Relaxed structures from a DFT study of these cases:
- the reaction O-H* + HfCl4 → O-HfCl3* + HCl on amorphous MoO3 with 4.1 OH per nm² (a model of molybdenum's native oxide)
- the reaction HfCl4 → HfCl3* + Cl* on amorphous MoO3 with 4.1 OH per nm² (a model of molybdenum's native oxide)
- HfCl4 adsorbed on amorphous MoO3 with 4.1 OH per nm² (a model of molybdenum's native oxide)

They can include metastable forms and reference structures, such as a clean host or a free molecule. Learned potentials proposed many of the starting structures, and made any amorphous part.

A slab (Cl3H5HfMo24O75), relaxed in r2SCAN+rVV10 with the first 43 atoms held:
108
Lattice="13 0 0 -6.5 11.2583 0 0 0 30" pbc="T T F"
O -2.15 4.494 6
O -0.95 9.185 7.228
O 8.567 1.091 7.396
Mo -2.117 4.834 7.626
O -1.539 6.527 7.747
O 6.435 5.624 7.984
O 9.152 5.327 8.115
O -0.499 4.086 8.322
O 10.257 3.019 8.43
O 5.812 8.746 8.506
O 2.169 2.164 8.592
O 3.189 4.625 8.637
Mo -1.074 8.255 8.609
O 0.763 7.199 8.722
Mo 8.962 1.84 8.828
O 2.924 8.847 8.979
O 7.749 3.328 9.081
Mo 7.602 5.463 9.164
O -2.623 8.65 9.317
O 4.824 2.537 9.488
Mo 2.947 3.269 9.6
O 0.022 9.267 9.84
O 9.829 0.616 9.915
O -0.38 1.605 9.936
O 7.693 7.056 9.885
Mo 1.635 8.255 9.87
Mo -0.29 3.282 9.985
O -5.095 9.765 10.029
O 7.378 1.193 10.089
Mo 6.277 8.704 10.109
O -2.503 11.09 10.23
Mo 6.331 2.698 10.397
O 1.331 3.843 10.587
O 6.424 4.612 10.554
O -1.199 6.78 10.633
O 5.244 7.024 10.683
O 5.21 9.742 10.908
Mo -3.538 9.984 10.949
O 9.081 5.018 10.977
O -1.529 3.874 11.064
O 2.178 7.141 11.236
O 3.85 4.557 11.278
O 2.118 9.838 11.312
O 3.033 2.048 11.442
Mo 9.024 0.252 11.618
O 9.06 2.445 11.701
Mo 4.911 5.756 11.884
O -2.703 8.608 11.994
O 5.973 2.442 12.056
Mo 9.657 4.032 12.286
Mo -1.512 7.237 12.25
O -4.096 10.896 12.347
O 7.125 8.284 12.407
O 10.323 0.199 12.66
O 7.527 0.493 12.839
O 0.149 7.714 12.811
O -2.183 5.778 12.919
O 0.848 2.071 13.009
Mo 2.727 1.702 13.126
O 6.099 5.089 13.115
O 3.93 6.677 13.066
Mo 1.953 7.052 13.219
O 11.079 3.143 13.492
O 4.564 0.705 13.576
O 8.568 4.392 13.599
O 1.519 5.55 13.83
O 3.351 3.073 13.87
Mo 6.272 1.135 13.974
Mo 7.021 8.396 14.136
Mo -0.538 2.298 14.245
O -1.932 8.031 14.501
O 2.213 8.152 14.504
O 6.571 2.82 14.64
O 5.641 9.338 14.626
O 2.15 0.759 14.874
O 11.879 0.773 14.891
Mo 6.711 4.697 14.906
O 7.011 6.733 14.86
O -4.524 9.085 14.899
H -2.284 10.731 14.871
H 2.828 9.519 15.075
O 6.555 0.191 15.329
O 3.258 10.373 15.361
O 0.047 3.193 15.538
O -2.009 5.082 15.542
O 5.308 4.866 15.779
O -2.506 10.387 15.762
H 8.276 6.9 15.939
Mo -2.685 8.413 15.99
O 8.009 4.647 16.207
O -3.823 6.919 16.337
Mo 4.813 10.535 16.3
Mo -4.429 11.125 16.439
O -6.175 10.828 16.61
Mo 9.899 4.721 16.758
O 10.108 3.043 17.047
O -1.565 7.951 17.222
O 4.861 9.143 17.221
H 10.591 1.503 17.305
O -3.919 9.426 17.43
O 10.836 0.554 17.499
O 2.467 0.987 17.609
O -2.507 5.565 18.281
H -3.516 9.476 18.323
Cl 0.934 6.784 18.597
Hf -1.31 6.86 19.174
Cl -2.268 8.874 20.015
Cl -1.244 5.739 21.208

A slab (Cl4H6HfMo24O75), relaxed in r2SCAN+rVV10 with the first 43 atoms held:
110
Lattice="13 0 0 -6.5 11.2583 0 0 0 30" pbc="T T F"
O -2.15 4.494 6
O -0.95 9.185 7.228
O 8.567 1.091 7.396
Mo -2.117 4.834 7.626
O -1.539 6.527 7.747
O 6.435 5.624 7.984
O 9.152 5.327 8.115
O -0.499 4.086 8.322
O 10.257 3.019 8.43
O 5.812 8.746 8.506
O 2.169 2.164 8.592
O 3.189 4.625 8.637
Mo -1.074 8.255 8.609
O 0.763 7.199 8.722
Mo 8.962 1.84 8.828
O 2.924 8.847 8.979
O 7.749 3.328 9.081
Mo 7.602 5.463 9.164
O -2.623 8.65 9.317
O 4.824 2.537 9.488
Mo 2.947 3.269 9.6
O 0.022 9.267 9.84
O 9.829 0.616 9.915
O -0.38 1.605 9.936
O 7.693 7.056 9.885
Mo 1.635 8.255 9.87
Mo -0.29 3.282 9.985
O -5.095 9.765 10.029
O 7.378 1.193 10.089
Mo 6.277 8.704 10.109
O -2.503 11.09 10.23
Mo 6.331 2.698 10.397
O 1.331 3.843 10.587
O 6.424 4.612 10.554
O -1.199 6.78 10.633
O 5.244 7.024 10.683
O 5.21 9.742 10.908
Mo -3.538 9.984 10.949
O 9.081 5.018 10.977
O -1.529 3.874 11.064
O 2.178 7.141 11.236
O 3.85 4.557 11.278
O 2.118 9.838 11.312
O 3.046 2.05 11.446
Mo 9.03 0.249 11.625
O 9.087 2.447 11.703
Mo 4.906 5.762 11.896
O -2.729 8.574 11.968
O 5.972 2.443 12.055
Mo 9.682 4.04 12.272
Mo -1.512 7.231 12.258
O 7.058 8.318 12.424
O -4.077 10.898 12.351
O 10.317 0.186 12.686
O 7.542 0.515 12.839
O 0.15 7.769 12.751
O -2.115 5.73 12.932
O 0.858 2.026 13.005
Mo 2.771 1.696 13.129
O 6.092 5.088 13.107
O 3.918 6.692 13.072
Mo 1.977 7.195 13.205
O 11.117 3.074 13.49
O 4.57 0.744 13.606
O 8.625 4.397 13.611
O 3.319 3.1 13.869
Mo 6.3 1.181 13.985
O 1.519 5.809 14.041
Mo -0.501 2.259 14.237
Mo 7.038 8.385 14.162
O 2.269 8.496 14.278
O -1.908 7.986 14.425
O 6.609 2.854 14.62
O 7.102 6.696 14.823
O -4.522 9.14 14.788
O 5.645 9.267 14.803
O 12.008 0.715 14.935
O 2.167 0.754 14.892
Mo 6.771 4.763 14.922
H -2.233 10.72 14.871
H 2.912 9.617 15.027
O 6.594 0.236 15.336
O 0.097 3.257 15.474
O 3.365 10.368 15.539
H -0.765 4.749 15.842
O 5.37 4.887 15.812
O -2.438 10.375 15.765
O -1.524 5.349 16.017
Mo -2.412 8.373 16.028
O 8.061 4.634 16.212
O -3.529 6.822 16.443
Mo 4.949 10.548 16.371
Mo -4.325 11.065 16.414
O 10.265 2.926 16.488
H 8.539 6.982 16.681
O -6.065 10.692 16.688
Mo 9.941 4.6 16.763
Cl 2.942 6.962 16.986
O -1.06 8.167 16.971
H 10.726 1.606 17.113
O 11.03 0.686 17.429
O -3.752 9.331 17.369
O 4.878 9.225 17.49
O 2.56 0.925 17.588
H -4.454 8.855 17.849
Cl 7.004 7.3 18.225
O 9.978 4.79 18.424
Hf 4.59 7.344 18.579
Cl 4.64 5.212 19.506
Cl 3.831 8.596 20.359
